Relaxed point defects in PdV2O6 (P-1)

Each is one defect in a periodic cell, named by the atoms that it adds and removes. Nearby atoms may have rearranged, and its site needn't be the most stable one. Unless it was free, the lattice is the bulk crystal's, which may come from another functional.

One O vacancy (O53Pd9V18), relaxed in r2SCAN:
80
Lattice="-8.2091 2.1497 5.9757 8.2114 -1.4954 6.3866 4.1897 8.5324 6.0535" pbc="T T T"
V 1.538 2.103 2.221
O 1.924 0.328 2.691
O 0.045 1.503 3.578
V -0.872 3.171 3.933
O 2.64 2.406 4.323
O -2.424 2.534 4.286
O 3.475 6.764 5.343
O -0.118 3.484 5.373
O 4.859 3.478 5.441
O 6.198 0.126 5.545
Pd -8.167 2.152 5.987
Pd -3.132 2.032 6.067
Pd 0.524 5.239 6.057
Pd 1.96 1.832 6.168
Pd 6.898 1.828 6.306
O 1.128 7.008 6.738
O -2.437 3.741 6.808
O 2.617 3.805 6.929
O 3.81 0.424 6.986
O -5.151 4.869 7.728
O -3.826 1.514 7.857
O -0.155 4.747 7.876
O 3.501 7.979 7.931
O 1.198 1.386 8.017
O 4.894 4.709 7.988
O 6.184 1.293 8.073
V -1.715 4.119 8.248
V 1.755 7.344 8.215
V -0.333 0.786 8.416
V 4.599 0.755 8.43
V 3.319 4.096 8.355
V 7.044 7.271 8.366
V 8.352 3.915 8.52
O -2.574 5.757 8.643
O 1.051 8.988 8.566
O 3.766 2.336 8.831
O -1.252 2.398 8.775
O 2.396 5.732 8.753
O 7.448 5.535 8.893
O 8.787 2.176 9.039
O -4.526 6.958 9.445
O 0.426 6.882 9.485
V 4.358 8.243 9.468
O -3.14 3.635 9.55
O 1.819 3.574 9.632
O 3.18 0.21 9.75
O 5.496 6.806 9.66
O 6.862 3.406 9.846
V -0.438 8.529 9.935
V -4.058 5.245 9.958
V 2.249 1.823 10.125
V -2.727 1.895 10.076
V 0.921 5.127 10.06
V 5.962 5.032 10.156
O -1.944 7.876 10.371
O 0.732 1.193 10.541
O 4.41 4.43 10.537
O -0.601 4.516 10.503
O 8.085 7.703 10.522
O 3.218 7.771 10.583
O 9.434 4.268 10.65
O 0.346 8.877 11.349
O 1.655 5.577 11.47
O 2.973 2.211 11.573
O 6.677 5.482 11.583
Pd -2.63 7.334 12.162
Pd 3.723 3.892 12.323
Pd 2.407 7.237 12.284
Pd 7.339 7.219 12.308
O -1.924 9.034 12.918
O 3.168 8.917 12.999
O 4.407 5.603 13.094
O -0.609 5.658 13.076
O 0.774 2.396 13.168
O 1.662 6.705 14.04
O 6.659 6.673 14.107
V 5.143 5.973 14.525
O 4.261 7.579 14.978
O 2.326 8.818 15.752
V 2.784 7.077 16.258
